Relaxed structures from a DFT study of CCCHCHCC adsorbed on Al/Ni-terminated NiAl(110)

They can include metastable forms and reference structures, such as a clean host or a free molecule. Learned potentials proposed many of the starting structures, and made any amorphous part.

A slab (Al32C6H2Ni32), relaxed in rev-vdW-DF2 with the first 32 atoms held:
72
Lattice="9.9787 0 0 -3.3262 9.408 0 0 0 22.5" pbc="T T F"
Ni 0 0 6
Al 2.495 0 6
Ni 4.989 0 6
Al 7.484 0 6
Al -0.832 2.352 6
Ni 1.663 2.352 6
Al 4.158 2.352 6
Ni 6.652 2.352 6
Ni -1.663 4.704 6
Al 0.832 4.704 6
Ni 3.326 4.704 6
Al 5.821 4.704 6
Al -2.495 7.056 6
Ni 0 7.056 6
Al 2.495 7.056 6
Ni 4.989 7.056 6
Al 0.832 1.176 8.037
Ni 3.326 1.176 8.037
Al 5.821 1.176 8.037
Ni 8.316 1.176 8.037
Ni 0 3.528 8.037
Al 2.495 3.528 8.037
Ni 4.989 3.528 8.037
Al 7.484 3.528 8.037
Al -0.832 5.88 8.037
Ni 1.663 5.88 8.037
Al 4.158 5.88 8.037
Ni 6.653 5.88 8.037
Ni -1.663 8.232 8.037
Al 0.832 8.232 8.037
Ni 3.326 8.232 8.037
Al 5.821 8.232 8.037
Al 9.141 2.325 10.031
Al 4.164 2.379 10.031
Ni 6.653 2.352 9.999
Ni 3.312 4.742 10.044
Al 5.831 4.707 10.035
Al 7.482 7.025 10.031
Al 2.497 7.087 10.031
Ni 4.99 7.056 10.011
Ni -3.311 9.371 10.044
Al 4.148 9.405 10.035
Ni 4.941 0.028 10.078
Ni 1.663 2.352 10.084
Ni -1.615 4.677 10.078
Al 0.84 4.706 10.101
Ni 0 7.056 10.105
Al -0.84 9.406 10.101
Ni 8.297 1.122 11.965
Ni 5.008 3.583 11.964
Ni 6.654 5.839 11.977
Ni 3.325 8.273 11.977
Al 0.78 1.098 12.115
Ni 3.453 1.363 12.055
Ni -0.126 3.341 12.055
Al 2.546 3.606 12.114
Ni 1.774 6.089 12.075
Ni -1.774 8.023 12.076
Al 5.87 1.217 12.161
Al 7.435 3.487 12.161
Al -0.837 5.806 12.191
Al 4.203 5.92 12.172
Al 5.776 8.193 12.172
Al 0.837 8.306 12.191
C 0.717 4.868 13.129
C -0.719 9.245 13.129
C 2.226 0.994 13.703
C 1.101 3.712 13.703
C 1.902 1.7 14.875
C 1.425 3.007 14.875
H 2.013 1.179 15.832
H 1.314 3.527 15.832

A slab (Al32C6H2Ni32), relaxed in rev-vdW-DF2 with the first 32 atoms held:
72
Lattice="9.9787 0 0 -3.3262 9.408 0 0 0 22.5" pbc="T T F"
Ni 0 0 6
Al 2.495 0 6
Ni 4.989 0 6
Al 7.484 0 6
Al -0.832 2.352 6
Ni 1.663 2.352 6
Al 4.158 2.352 6
Ni 6.652 2.352 6
Ni -1.663 4.704 6
Al 0.832 4.704 6
Ni 3.326 4.704 6
Al 5.821 4.704 6
Al -2.495 7.056 6
Ni 0 7.056 6
Al 2.495 7.056 6
Ni 4.989 7.056 6
Al 0.832 1.176 8.037
Ni 3.326 1.176 8.037
Al 5.821 1.176 8.037
Ni 8.316 1.176 8.037
Ni 0 3.528 8.037
Al 2.495 3.528 8.037
Ni 4.989 3.528 8.037
Al 7.484 3.528 8.037
Al -0.832 5.88 8.037
Ni 1.663 5.88 8.037
Al 4.158 5.88 8.037
Ni 6.653 5.88 8.037
Ni -1.663 8.232 8.037
Al 0.832 8.232 8.037
Ni 3.326 8.232 8.037
Al 5.821 8.232 8.037
Ni 4.99 0.001 10.016
Al 7.47 0.01 10.039
Al 4.172 2.342 10.039
Al -0.813 2.366 10.047
Ni 6.652 2.351 10.016
Al 5.828 4.726 10.047
Al 2.487 7.034 10.047
Al -0.85 9.393 10.047
Ni 1.68 2.378 10.075
Ni -1.65 4.723 10.055
Al 0.848 4.692 10.059
Ni 3.308 4.68 10.075
Ni -0.014 7.037 10.055
Ni 5.008 7.08 10.075
Al 7.468 7.067 10.059
Ni 6.636 9.382 10.075
Ni 3.355 1.121 11.941
Ni 8.287 1.231 11.941
Ni 5.05 3.519 11.941
Ni 3.265 8.241 11.941
Al -0.832 5.88 12.038
Al 0.832 1.176 12.111
Ni -0.035 3.505 12.073
Al 7.467 3.503 12.122
Ni 6.642 5.839 12.073
Ni 1.673 5.921 12.073
Al 4.158 5.88 12.111
Ni -1.628 8.254 12.073
Al 0.849 8.257 12.122
Al 5.821 1.176 12.179
Al 2.697 3.385 12.23
Al 5.619 8.375 12.23
C 1.394 4.307 13.262
C 6.922 7.453 13.262
C 0.34 5.05 13.62
C -2.005 6.707 13.62
C -0.277 5.484 14.853
C -1.389 6.27 14.853
H 0.178 5.161 15.794
H -1.846 6.591 15.794

A slab (Al32C6H2Ni32), relaxed in rev-vdW-DF2 with the first 32 atoms held:
72
Lattice="9.9787 0 0 -3.3262 9.408 0 0 0 22.5" pbc="T T F"
Ni 0 0 6
Al 2.495 0 6
Ni 4.989 0 6
Al 7.484 0 6
Al -0.832 2.352 6
Ni 1.663 2.352 6
Al 4.158 2.352 6
Ni 6.652 2.352 6
Ni -1.663 4.704 6
Al 0.832 4.704 6
Ni 3.326 4.704 6
Al 5.821 4.704 6
Al -2.495 7.056 6
Ni 0 7.056 6
Al 2.495 7.056 6
Ni 4.989 7.056 6
Al 0.832 1.176 8.037
Ni 3.326 1.176 8.037
Al 5.821 1.176 8.037
Ni 8.316 1.176 8.037
Ni 0 3.528 8.037
Al 2.495 3.528 8.037
Ni 4.989 3.528 8.037
Al 7.484 3.528 8.037
Al -0.832 5.88 8.037
Ni 1.663 5.88 8.037
Al 4.158 5.88 8.037
Ni 6.653 5.88 8.037
Ni -1.663 8.232 8.037
Al 0.832 8.232 8.037
Ni 3.326 8.232 8.037
Al 5.821 8.232 8.037
Al 2.491 -0.001 10.034
Al 4.167 2.346 10.036
Al 0.83 4.705 9.996
Al 5.821 4.707 10.034
Ni 8.299 4.675 10.043
Ni 0.022 7.081 10.043
Al 7.476 7.061 10.03
Ni 9.967 0.003 10.059
Ni 1.642 2.336 10.052
Al 9.138 2.341 10.07
Ni 6.669 2.353 10.064
Ni 3.334 4.729 10.052
Al 2.502 7.068 10.07
Ni 4.983 7.066 10.059
Ni 1.667 9.392 10.064
Al 7.484 0 10.16
Ni 3.336 1.161 11.967
Ni 5.007 3.524 11.967
Ni 0.182 3.566 11.979
Ni 1.688 5.695 11.979
Ni 6.674 5.887 11.965
Ni -1.662 8.21 11.965
Al 5.815 1.18 12.136
Al 2.592 3.459 12.134
Al -0.847 5.891 12.053
Al 0.879 1.12 12.156
Ni 8.379 1.246 12.198
Al 7.427 3.567 12.177
Al 4.227 5.854 12.156
Ni 3.281 8.149 12.198
Al 5.822 8.231 12.175
Al 0.776 8.273 12.177
C 8.97 2.58 13.375
C 2.22 7.147 13.375
C -0.37 3.619 13.887
C 1.454 6.198 13.887
C -0.028 4.456 14.96
C 0.778 5.597 14.96
H -0.461 4.178 15.928
H 0.896 6.097 15.928
